Relaxed structures from a DFT study of an O vacancy near the interface of amorphous Al2O3 on amorphous InGa3Zn2O8

They can include metastable forms and reference structures, such as a clean host or a free molecule. Learned potentials proposed many of the starting structures, and made any amorphous part.

A periodic cell (Al52Ga30In10O157Zn20, charge +2), relaxed in HSE06:
269
Lattice="11 0 0 0 11 0 0 0 25.3497" pbc="T T T"
O 7.808 9.281 0.199
O 0.247 9.892 0.332
In 2.399 3.741 0.355
Zn 7.12 0.077 0.558
Zn 3.593 0.625 0.666
Ga 5.51 5.103 0.849
O 5.956 7.015 0.891
O 3.662 5.344 1.004
Ga 3.198 7.147 0.997
Ga 9.516 9.036 0.97
O 5.771 3.105 1.095
O 1.412 7.679 1.232
In 10.913 6.132 1.314
O 9.04 4.198 1.492
O 10.943 1.213 1.591
O 2.95 2.243 1.686
Zn 1.494 9.653 1.844
O 3.31 10.134 1.834
O 6.175 0.351 2.224
Zn 10.54 2.988 2.236
O 8.912 10.412 2.188
O 9.848 7.669 2.325
O 0.665 4.537 2.482
Ga 5.984 2.111 2.595
O 3.972 7.649 2.597
O 6.051 5.302 2.738
Ga 5.737 7.203 2.844
Ga 10.215 0.336 3.088
Zn 7.899 4.457 3.134
O 7.238 8.091 3.29
Ga 2.799 2.112 3.479
O 0.411 9.888 3.519
Ga 3.874 10.076 3.547
O 7.448 2.595 3.584
In 7.256 10.121 3.554
O 4.654 2.587 3.855
Ga 10.824 8.121 3.857
Zn 4.78 4.65 3.993
O 1.067 6.823 4.003
O 10.096 1.952 4.074
O 2.837 0.481 4.215
Ga 1.285 4.921 4.178
Zn 2.993 7.17 4.268
Zn 8.326 7.165 4.481
O 5.419 9.91 4.477
O 1.735 3.018 4.618
O 3.115 5.214 4.737
O 8.505 5.344 4.685
O 2.973 9.001 4.931
O 8.721 10.875 4.883
Ga 8.336 1.743 4.993
O 5.067 7.24 5.01
Zn 1.583 10.38 5.113
O 9.787 8.091 5.393
Ga 5.353 2.483 5.607
O 5.88 4.241 5.667
Zn 10.774 2.889 5.81
O 6.642 1.236 5.875
O 0.534 4.721 5.902
Ga 4.611 8.85 5.929
O 8.829 2.824 6.448
Zn 4.796 5.967 6.376
In 2.431 3.884 6.606
In 7.729 4.846 6.583
In 9.218 9.75 6.68
O 0.509 10.267 6.651
O 3.986 2.435 6.803
Zn 10.783 6.283 6.769
O 4.524 10.475 6.946
O 7.164 9.296 7.125
Ga 6.294 10.897 7.148
O 1.392 7.094 7.438
O 0.97 2.44 7.472
O 9.203 5.813 7.606
O 6.273 6.14 7.637
O 3.681 5.125 7.745
Zn 1.492 0.559 7.835
O 4.229 8.106 7.761
Ga 0.881 8.759 7.793
O 9.041 0.293 8.143
O 10.122 8.741 8.372
Ga 4.514 1.951 8.498
In 8.12 2.169 8.454
O 6.199 1.165 8.562
Ga 3.898 9.862 8.648
O 7.139 4.015 8.687
Zn 2.941 6.749 8.725
In 6.212 7.918 8.77
O 2.035 9.686 8.806
Ga 5.409 4.898 8.88
O 3.237 0.774 8.955
Ga 0.398 2.766 9.248
Zn 8.871 5.112 9.35
O 9.654 3.232 9.528
O 5.489 9.722 9.636
O 4.578 3.341 9.684
O 0.311 0.927 9.78
O 1.653 3.992 9.819
Ga 9.506 7.924 9.881
Ga 9.654 10.998 9.883
O 4.865 6.341 9.956
O 7.785 7.356 9.97
Zn 2.007 0.147 10.426
Zn 6.329 0.237 10.537
O 10.068 6.279 10.455
O 8.223 1.043 10.565
O 2.084 6.993 10.584
Ga 3.127 3.389 10.83
O 9.844 9.482 10.963
In 0.788 5.452 11.184
O 3.01 9.812 11.315
O 2.491 1.819 11.562
In 9.166 2.596 11.702
Ga 4.493 6.388 11.771
Zn 7.894 6.358 11.758
Ga 2.221 8.307 11.906
O 5.358 1.022 12.036
O 10.993 3.578 11.974
O 3.569 4.715 12.036
O 8.202 4.461 12.107
O 6.12 6.925 12.414
Zn 3.752 0.113 12.556
O 10.34 1.105 12.822
Ga 1.128 1.565 12.84
Ga 9.894 9.105 12.839
O 3.521 7.48 12.965
O 8.524 7.876 12.959
O 0.661 8.335 13.001
O 0.662 5.657 13.29
Ga 6.209 1.866 13.394
O 2.022 0.078 13.508
Ga 6.766 8.263 13.548
O 8.055 2.118 13.605
O 6.013 3.676 13.647
Al 0.084 4.071 13.7
Al 7.832 4.106 13.812
Zn 4.14 4.155 13.767
O 6.567 10.053 13.774
O 1.308 2.871 14.078
Al 0.731 7.067 14.287
O 9.743 10.037 14.419
Ga 9.469 0.95 14.582
O 9.561 4.041 14.581
O 7.526 5.615 14.784
Al 3.771 7.504 14.814
O 4.24 5.717 15.011
O 5.539 1.372 15.098
O 5.8 7.627 15.086
O 3.403 9.307 15.073
Al 2.041 10.479 15.146
O 2.127 6.798 15.266
O 10.354 7.288 15.325
Al 6.501 10.857 15.31
O 3.33 3.441 15.493
Al 5.909 5.802 15.618
Al 8.794 6.503 15.739
Al 1.486 2.523 15.848
O 8.095 0.38 15.901
O 10.568 1.911 15.877
Al 2.594 5.137 15.882
Al 9.985 9.004 15.928
O 2.324 0.967 16.035
O 0.715 9.657 16.032
O 0.896 4.288 16.117
O 8.303 8.231 16.079
Al 4.83 2.705 16.154
Al 9.882 3.57 16.385
O 5.869 4.132 16.461
O 5.78 9.822 16.514
Al 6.627 8.226 16.725
Al 4.114 9.371 16.71
O 8.169 2.874 16.945
O 9.054 5.182 16.928
O 4.127 7.664 17.003
O 6.758 6.384 17.163
Al 7.386 4.418 17.343
Al 8.069 1.215 17.467
O 4.399 1.944 17.644
O 2.726 5.323 17.621
O 2.962 10.201 17.629
O 1.633 2.526 17.803
Al 1.207 9.618 17.765
Al 2.77 1.025 17.904
Al 2.973 6.994 18.15
O 10.281 9.108 18.102
O 10.396 3.458 18.207
Al 1.271 4.349 18.212
O 1.502 7.961 18.24
O 6.637 0.629 18.332
O 9.453 0.804 18.49
O 6.927 8.547 18.452
O 0.986 0.191 18.602
Al 0.021 1.801 18.556
O 0.217 5.735 18.58
Al 9.566 5.06 18.925
Al 7.344 6.846 18.913
Al 10.85 7.435 18.945
O 7.572 4.788 19.067
O 9.087 6.861 19.074
Al 5.223 1.556 19.188
Al 9.547 10.23 19.338
Al 6.477 10.08 19.356
O 3.511 0.926 19.652
O 4.845 9.361 19.7
O 3.585 6.816 19.78
O 1.986 4.247 20.013
O 6.011 2.936 20.115
O 6.089 6.482 20.13
O 8.044 10.026 20.227
O 0.554 1.873 20.274
Al 1.068 0.125 20.482
Al 6.239 4.719 20.476
O 5.829 0.481 20.631
O 2.205 9.723 20.614
O 9.86 4.682 20.652
O 0.272 7.484 20.671
Al 4.994 7.842 20.671
Al 3.862 10.48 20.669
Al 3.027 5.49 20.776
O 10.52 10.303 20.775
Al 1.415 3.044 21.189
Al 6.633 1.858 21.437
O 4.461 4.636 21.427
Al 0.153 5.795 21.497
Al 1.811 8.118 21.532
O 6.281 8.599 21.755
O 1.902 6.242 21.898
O 3.673 8.141 21.933
Al 7.705 9.524 21.887
O 8.307 2.284 21.965
O 7.269 4.838 21.992
Al 8.948 4.158 22.076
O 2.77 2.399 22.197
O 1.095 0.344 22.286
O 0.558 4.026 22.344
O 3.994 10.902 22.493
Al 4.19 3.352 22.615
Al 10.716 10.143 22.581
O 9.192 9.018 22.708
O 5.696 2.425 22.837
O 9.928 5.997 22.774
O 7.207 0.001 22.921
Al 2.547 0.802 23.051
O 0.863 8.775 23.058
Al 8.513 1.245 23.418
Al 6.655 5.732 23.385
Al 9.363 7.44 23.51
Al 4.224 7.859 23.542
Al 5.464 10.649 23.46
O 5.119 6.399 23.671
O 10.029 0.443 23.849
O 9.339 3.734 23.847
Al 0.093 4.019 24.005
O 7.704 7.023 23.992
O 5.386 9.06 24.261
O 4.043 3.359 24.387
O 2.149 0.505 24.722
Al 5.668 2.506 24.698
O 6.688 4.516 24.738
O 2.874 7.935 24.68
Al 1.04 8.367 24.798
O 5.276 0.726 24.902
O 7.653 1.872 24.901
O 0.687 2.617 24.876
O 10.274 7.651 25.033
Al 6.66 8.055 25.009
O 0.872 5.174 25.083
Al 0.393 0.831 25.189
Ga 8.24 3.63 25.316

A periodic cell (Al52Ga30In10O157Zn20), relaxed in HSE06:
269
Lattice="11 0 0 0 11 0 0 0 25.3497" pbc="T T T"
O 7.823 9.347 0.231
Ga 8.41 3.877 0.254
O 0.299 9.918 0.293
In 2.467 3.87 0.453
Zn 7.222 0.208 0.578
Zn 3.619 0.671 0.667
O 5.595 7.161 0.692
Ga 9.564 9.113 0.932
Ga 5.532 5.214 0.957
Ga 3.444 7.297 0.975
O 3.674 5.433 1.119
O 8.919 5.505 1.101
O 5.79 3.167 1.214
In 10.97 6.186 1.23
O 1.513 7.697 1.172
Zn 10.645 2.94 1.548
O 0.234 1.087 1.695
O 3.01 2.271 1.685
O 3.286 10.118 1.743
Zn 1.462 9.621 1.882
O 6.191 0.306 2.221
O 8.968 10.511 2.17
O 0.779 4.432 2.27
O 9.863 7.793 2.312
Ga 6.003 2.065 2.628
Zn 8.286 6.398 2.749
O 3.92 7.8 2.746
O 5.966 5.51 2.79
Zn 8.738 3.608 2.982
Ga 10.303 0.362 3.11
O 7.236 7.975 3.113
Ga 5.596 7.284 3.345
Ga 2.806 2 3.457
Ga 3.856 9.869 3.452
In 7.287 9.987 3.464
O 0.394 9.829 3.568
O 7.404 2.413 3.758
O 4.65 2.535 3.88
Zn 4.75 4.575 3.9
O 0.92 6.707 3.852
Ga 10.697 8.075 3.943
Ga 1.233 4.788 4.028
O 2.881 0.345 4.151
O 8.719 5.125 4.175
O 10.034 1.764 4.3
Zn 2.776 7.112 4.277
O 5.414 9.693 4.392
O 1.742 2.936 4.576
O 3.068 5.188 4.636
O 2.935 8.891 5.004
O 8.571 10.66 4.973
Ga 8.295 1.521 5.146
Zn 1.595 10.325 5.113
O 5.107 7.177 5.163
Ga 5.394 2.456 5.605
O 5.917 4.233 5.608
O 10.028 8.03 5.622
Zn 10.715 2.869 5.824
O 0.487 4.692 5.778
O 6.6 1.164 6.02
Ga 4.577 8.814 5.967
In 7.868 4.893 6.071
Zn 4.837 5.823 6.449
O 8.732 2.833 6.465
In 2.395 3.899 6.51
Zn 10.738 6.338 6.567
In 9.105 9.58 6.704
O 0.589 10.301 6.704
O 3.988 2.453 6.769
O 4.511 10.428 6.968
O 7.082 9.194 7.241
Ga 6.282 10.834 7.303
O 0.947 2.481 7.447
O 9.149 5.702 7.395
O 1.294 7.067 7.492
O 3.582 5.101 7.719
O 6.307 5.986 7.703
Zn 1.504 0.614 7.768
O 4.211 8.044 7.784
Ga 0.848 8.765 7.795
O 8.88 0.276 8.083
Ga 4.43 1.935 8.471
In 8.051 2.218 8.471
O 10.101 8.868 8.481
O 6.121 1.172 8.643
Zn 2.864 6.698 8.693
Ga 3.859 9.786 8.661
In 6.168 7.83 8.775
O 3.15 0.737 8.9
O 2.039 9.525 8.923
Ga 5.493 4.837 9.005
O 7.141 3.968 9.149
Ga 0.374 2.749 9.22
Zn 8.769 5.141 9.182
O 9.653 3.222 9.514
O 5.459 9.7 9.641
O 0.264 0.884 9.711
O 4.492 3.314 9.667
O 1.613 3.966 9.845
Ga 9.604 10.947 9.785
Ga 9.487 7.928 9.93
O 4.856 6.299 9.989
O 7.771 7.33 9.98
O 10.06 6.241 10.316
Zn 1.926 0.058 10.378
Zn 6.294 0.243 10.544
O 8.215 1.011 10.56
O 2.101 6.931 10.639
Ga 3.081 3.371 10.845
O 9.799 9.488 10.998
In 0.723 5.429 11.161
O 2.969 9.817 11.367
O 2.451 1.778 11.547
In 9.131 2.601 11.658
Zn 7.839 6.317 11.747
Ga 4.446 6.373 11.787
Ga 2.203 8.288 11.916
O 10.97 3.554 11.988
O 5.34 1.025 12.066
O 3.566 4.676 12.063
O 8.225 4.468 12.17
O 6.086 6.912 12.434
Zn 3.694 0.165 12.543
O 10.314 1.114 12.843
Ga 1.097 1.567 12.843
Ga 9.864 9.109 12.856
O 3.503 7.474 12.995
O 8.509 7.853 12.965
O 0.636 8.33 13.008
O 0.613 5.655 13.281
Ga 6.203 1.861 13.418
O 1.996 0.098 13.547
O 8.045 2.115 13.623
Ga 6.756 8.248 13.559
O 6.012 3.671 13.688
Al 0.062 4.062 13.703
Zn 4.142 4.151 13.793
O 6.585 10.042 13.8
Al 7.837 4.093 13.851
O 1.307 2.878 14.084
Al 0.715 7.057 14.284
O 9.734 10.036 14.44
Ga 9.463 0.958 14.593
O 9.559 4.033 14.617
O 7.524 5.611 14.813
Al 3.761 7.507 14.841
O 4.237 5.719 15.039
O 5.54 1.367 15.128
O 5.804 7.625 15.111
O 3.402 9.31 15.102
Al 2.047 10.492 15.175
O 2.112 6.787 15.265
O 10.354 7.291 15.342
Al 6.506 10.852 15.332
O 3.333 3.441 15.516
Al 5.908 5.805 15.645
Al 8.794 6.505 15.76
O 8.097 0.387 15.923
O 10.574 1.916 15.898
Al 1.486 2.53 15.858
Al 2.588 5.136 15.898
Al 9.991 9.008 15.944
O 2.334 0.981 16.058
O 0.897 4.293 16.131
O 8.31 8.233 16.107
O 0.714 9.67 16.052
Al 4.835 2.707 16.183
Al 9.885 3.576 16.41
O 5.871 4.136 16.493
O 5.784 9.816 16.534
Al 4.118 9.373 16.742
Al 6.639 8.229 16.756
O 9.056 5.189 16.948
O 8.171 2.88 16.968
O 4.11 7.662 17.011
O 6.759 6.389 17.188
Al 7.392 4.425 17.375
Al 8.064 1.22 17.493
O 2.721 5.329 17.635
O 2.957 10.214 17.639
O 4.41 1.955 17.678
O 1.641 2.543 17.819
Al 1.208 9.634 17.786
Al 2.78 1.04 17.932
O 10.289 9.126 18.122
O 10.402 3.474 18.229
Al 1.266 4.362 18.236
Al 2.963 6.997 18.167
O 1.5 7.972 18.248
O 6.64 0.625 18.353
O 9.468 0.829 18.493
O 6.935 8.546 18.484
O 0.988 0.212 18.611
Al 0.03 1.819 18.566
O 0.212 5.753 18.58
Al 7.348 6.844 18.946
Al 9.567 5.076 18.961
Al 10.849 7.449 18.963
O 7.596 4.798 19.093
O 9.091 6.879 19.091
Al 5.242 1.56 19.228
Al 6.482 10.071 19.414
Al 9.571 10.264 19.353
O 3.512 0.936 19.678
O 4.819 9.375 19.654
O 3.578 6.823 19.79
O 1.968 4.274 20.033
O 6.061 2.923 20.147
O 6.071 6.463 20.122
O 8.076 10.094 20.231
O 0.569 1.9 20.279
Al 1.08 0.157 20.495
Al 6.235 4.714 20.534
Al 5.009 7.855 20.647
O 2.196 9.749 20.601
O 5.832 0.478 20.652
O 9.871 4.722 20.686
O 0.281 7.505 20.683
Al 3.868 10.472 20.687
Al 3.035 5.499 20.798
O 10.537 10.332 20.792
Al 1.414 3.069 21.215
O 4.456 4.603 21.395
Al 6.672 1.841 21.496
Al 0.15 5.833 21.534
Al 1.824 8.155 21.536
O 6.341 8.652 21.609
O 1.91 6.266 21.914
O 3.691 8.232 21.89
Al 7.723 9.601 21.897
O 8.345 2.353 21.988
O 7.276 4.877 22.037
Al 8.957 4.216 22.139
O 2.776 2.463 22.236
O 1.108 0.394 22.291
O 0.53 4.013 22.377
O 4.007 10.959 22.493
Al 10.725 10.182 22.605
Al 4.215 3.397 22.674
O 9.194 9.064 22.731
O 9.902 6.037 22.79
O 7.223 0.117 22.887
O 5.717 2.465 22.867
Al 2.569 0.853 23.041
O 0.908 8.827 23.043
O 5.099 6.406 23.416
Al 8.559 1.399 23.496
Al 6.657 5.75 23.454
Al 4.288 7.914 23.485
Al 5.481 10.798 23.486
Al 9.336 7.478 23.551
O 10.048 0.492 23.881
O 9.328 3.763 23.922
Al 0.091 4.023 24.042
O 7.664 7.099 24.025
O 5.458 9.148 24.142
O 4.085 3.445 24.439
O 2.963 8.02 24.639
O 2.171 0.612 24.704
Al 5.778 2.634 24.776
O 6.688 4.552 24.829
Al 1.126 8.391 24.781
O 5.284 0.829 24.928
O 7.647 1.946 24.946
O 0.972 5.196 24.99
O 10.331 7.74 24.996
Al 6.639 8.16 25.04
O 0.551 2.644 25.065
Al 0.448 0.781 25.225

A periodic cell (Al52Ga30In10O157Zn20, charge +1, net moment 1 μB), relaxed in HSE06:
269
Lattice="11 0 0 0 11 0 0 0 25.3497" pbc="T T T"
Ga 8.225 3.846 0.045
O 7.807 9.344 0.209
O 0.253 9.871 0.264
Zn 7.137 0.167 0.542
In 2.488 3.886 0.458
Zn 3.587 0.665 0.657
O 5.57 7.18 0.678
Ga 9.533 9.057 0.938
Ga 5.523 5.257 0.958
Ga 3.433 7.326 0.968
O 3.673 5.454 1.112
O 5.831 3.202 1.178
O 1.498 7.698 1.175
In 0.036 6.144 1.315
O 8.925 4.889 1.409
O 0.243 0.973 1.728
O 3.008 2.274 1.679
Zn 10.903 2.858 1.736
O 3.277 10.102 1.715
Zn 1.435 9.66 1.863
O 6.214 0.344 2.22
O 8.986 10.424 2.192
O 0.891 4.425 2.309
O 9.811 7.64 2.304
Ga 6.077 2.111 2.612
O 3.902 7.807 2.741
O 5.995 5.546 2.783
Zn 8.228 6.389 2.915
O 7.215 8.011 3.04
Ga 10.278 0.295 3.178
Zn 8.87 3.737 3.161
Ga 5.582 7.328 3.34
Ga 3.838 9.861 3.434
Ga 2.876 2.005 3.468
In 7.283 10.011 3.478
O 0.385 9.753 3.567
O 7.537 2.431 3.666
O 0.926 6.667 3.814
O 4.715 2.545 3.862
Zn 4.809 4.599 3.934
Ga 10.683 8.014 3.943
O 2.867 0.334 4.122
Ga 1.319 4.771 4.09
O 10.111 1.755 4.336
Zn 2.766 7.127 4.281
O 8.718 5.23 4.359
O 5.407 9.69 4.358
O 1.839 2.951 4.597
O 3.128 5.229 4.674
O 8.633 10.677 4.938
O 2.94 8.895 5.004
Ga 8.331 1.546 5.133
Zn 1.588 10.318 5.108
O 5.146 7.201 5.157
Ga 5.404 2.453 5.62
O 5.929 4.223 5.618
O 10.021 7.996 5.619
O 0.537 4.676 5.817
O 6.618 1.144 5.942
Zn 10.703 2.884 5.908
Ga 4.585 8.825 5.963
In 7.821 4.955 6.247
Zn 4.811 5.851 6.427
O 8.734 2.837 6.474
In 2.419 3.866 6.578
Zn 10.755 6.322 6.598
In 9.156 9.593 6.701
O 0.575 10.279 6.693
O 4.008 2.433 6.784
O 4.536 10.437 6.952
O 7.12 9.207 7.21
Ga 6.31 10.838 7.269
O 0.961 2.461 7.48
O 9.221 5.682 7.494
O 1.351 7.054 7.466
O 3.64 5.085 7.748
O 6.323 6.014 7.651
Zn 1.488 0.574 7.806
O 4.233 8.051 7.774
Ga 0.873 8.74 7.788
O 8.927 0.272 8.09
Ga 4.462 1.924 8.49
In 8.076 2.208 8.484
O 10.129 8.822 8.463
O 6.157 1.167 8.608
Zn 2.901 6.706 8.711
Ga 3.881 9.801 8.654
In 6.198 7.846 8.762
O 3.18 0.73 8.91
O 2.051 9.553 8.89
O 7.144 3.986 9.049
Ga 5.478 4.842 8.964
Ga 0.39 2.745 9.259
Zn 8.802 5.122 9.269
O 9.662 3.21 9.54
O 5.484 9.704 9.627
O 0.284 0.88 9.73
O 4.522 3.305 9.679
O 1.635 3.973 9.842
Ga 9.617 10.952 9.807
Ga 9.504 7.918 9.925
O 4.872 6.308 9.964
O 7.786 7.321 9.966
Zn 1.956 0.071 10.396
O 10.068 6.248 10.39
Zn 6.312 0.232 10.548
O 8.219 1.012 10.561
O 2.119 6.944 10.631
Ga 3.103 3.371 10.846
O 9.808 9.484 10.991
In 0.758 5.434 11.177
O 2.993 9.812 11.357
O 2.46 1.786 11.547
In 9.142 2.593 11.679
Zn 7.859 6.329 11.755
Ga 4.459 6.381 11.77
Ga 2.212 8.293 11.919
O 10.986 3.554 11.986
O 5.346 1.027 12.053
O 3.57 4.691 12.053
O 8.223 4.464 12.154
O 6.095 6.923 12.416
Zn 3.712 0.154 12.551
O 10.32 1.114 12.843
Ga 1.105 1.573 12.842
Ga 9.871 9.108 12.852
O 3.512 7.475 12.988
O 8.51 7.861 12.965
O 0.644 8.332 13.007
O 0.632 5.655 13.291
Ga 6.2 1.87 13.408
O 2.002 0.098 13.534
Ga 6.753 8.257 13.548
O 8.044 2.118 13.619
O 6.01 3.679 13.675
Al 0.068 4.065 13.703
Al 7.834 4.099 13.84
Zn 4.14 4.161 13.787
O 6.574 10.05 13.786
O 1.305 2.878 14.089
Al 0.719 7.062 14.289
O 9.733 10.04 14.433
Ga 9.463 0.958 14.592
O 9.559 4.037 14.607
O 7.522 5.616 14.803
Al 3.762 7.511 14.83
O 4.235 5.724 15.034
O 5.535 1.376 15.117
O 5.797 7.631 15.098
O 3.393 9.314 15.095
Al 2.038 10.496 15.164
O 2.115 6.797 15.271
O 10.351 7.296 15.338
Al 6.499 10.859 15.318
O 3.329 3.447 15.513
Al 5.906 5.81 15.634
Al 8.789 6.513 15.75
O 8.09 0.388 15.915
O 10.568 1.917 15.9
Al 1.487 2.534 15.86
Al 2.592 5.144 15.898
Al 9.984 9.013 15.938
O 0.709 9.677 16.047
O 2.329 0.981 16.056
O 0.899 4.296 16.136
O 8.302 8.24 16.097
Al 4.83 2.712 16.176
Al 9.877 3.577 16.4
O 5.865 4.142 16.484
O 5.774 9.828 16.521
Al 6.626 8.239 16.739
Al 4.109 9.382 16.731
O 9.048 5.193 16.939
O 8.164 2.884 16.96
O 4.119 7.674 17.017
O 6.753 6.398 17.177
Al 7.384 4.43 17.362
Al 8.057 1.224 17.481
O 2.723 5.334 17.639
O 2.957 10.219 17.646
O 4.403 1.961 17.674
O 1.635 2.545 17.821
Al 1.205 9.642 17.779
Al 2.776 1.045 17.928
O 10.279 9.129 18.112
O 10.393 3.478 18.216
Al 1.254 4.369 18.215
Al 2.963 7.006 18.162
O 1.498 7.98 18.239
O 6.629 0.636 18.346
O 9.45 0.826 18.495
O 6.925 8.563 18.468
O 0.975 0.216 18.609
Al 0.016 1.821 18.554
O 0.204 5.763 18.553
Al 9.562 5.085 18.932
Al 7.341 6.862 18.925
Al 10.842 7.457 18.937
O 7.583 4.808 19.082
O 9.083 6.885 19.081
Al 5.231 1.565 19.224
Al 9.546 10.255 19.344
Al 6.476 10.093 19.389
O 3.515 0.935 19.678
O 4.829 9.39 19.681
O 3.565 6.838 19.797
O 1.932 4.291 20.039
O 6.037 2.951 20.128
O 6.066 6.488 20.111
O 8.053 10.068 20.234
O 0.539 1.902 20.278
Al 1.041 0.16 20.489
Al 6.229 4.736 20.493
O 2.16 9.757 20.59
O 5.859 0.507 20.664
O 9.887 4.717 20.655
O 0.275 7.51 20.659
Al 4.998 7.864 20.658
Al 3.827 10.462 20.682
Al 3.014 5.507 20.79
O 10.504 10.328 20.791
Al 1.37 3.082 21.209
O 4.439 4.615 21.387
Al 6.66 1.896 21.47
Al 0.14 5.849 21.504
Al 1.798 8.158 21.52
O 6.313 8.634 21.679
O 1.892 6.271 21.917
O 3.656 8.273 21.878
Al 7.701 9.592 21.899
O 8.327 2.367 22
O 7.265 4.894 22.004
Al 8.966 4.268 22.112
O 2.738 2.464 22.223
O 1.077 0.378 22.292
O 0.496 4.002 22.404
O 3.981 10.976 22.488
Al 4.181 3.394 22.64
Al 10.701 10.165 22.597
O 9.858 6.059 22.727
O 9.171 9.06 22.741
O 7.222 0.099 22.93
O 5.692 2.47 22.862
Al 2.533 0.857 23.034
O 0.863 8.797 23.042
Al 6.613 5.802 23.375
O 5.062 6.455 23.382
Al 8.532 1.361 23.468
Al 9.32 7.474 23.54
Al 4.249 7.957 23.471
Al 5.463 10.806 23.456
O 10.021 0.481 23.878
O 9.311 3.84 23.9
O 7.653 7.08 24.049
Al 0.075 3.989 24.074
O 5.414 9.177 24.162
O 4.041 3.432 24.415
O 2.929 8.024 24.632
O 2.134 0.623 24.701
Al 5.697 2.639 24.752
O 6.604 4.607 24.756
Al 1.091 8.359 24.779
O 5.291 0.834 24.925
O 7.671 2.01 24.948
O 0.946 5.167 25.027
O 10.287 7.653 25.028
Al 6.608 8.172 25.017
O 0.463 2.614 25.122
Al 0.4 0.748 25.222
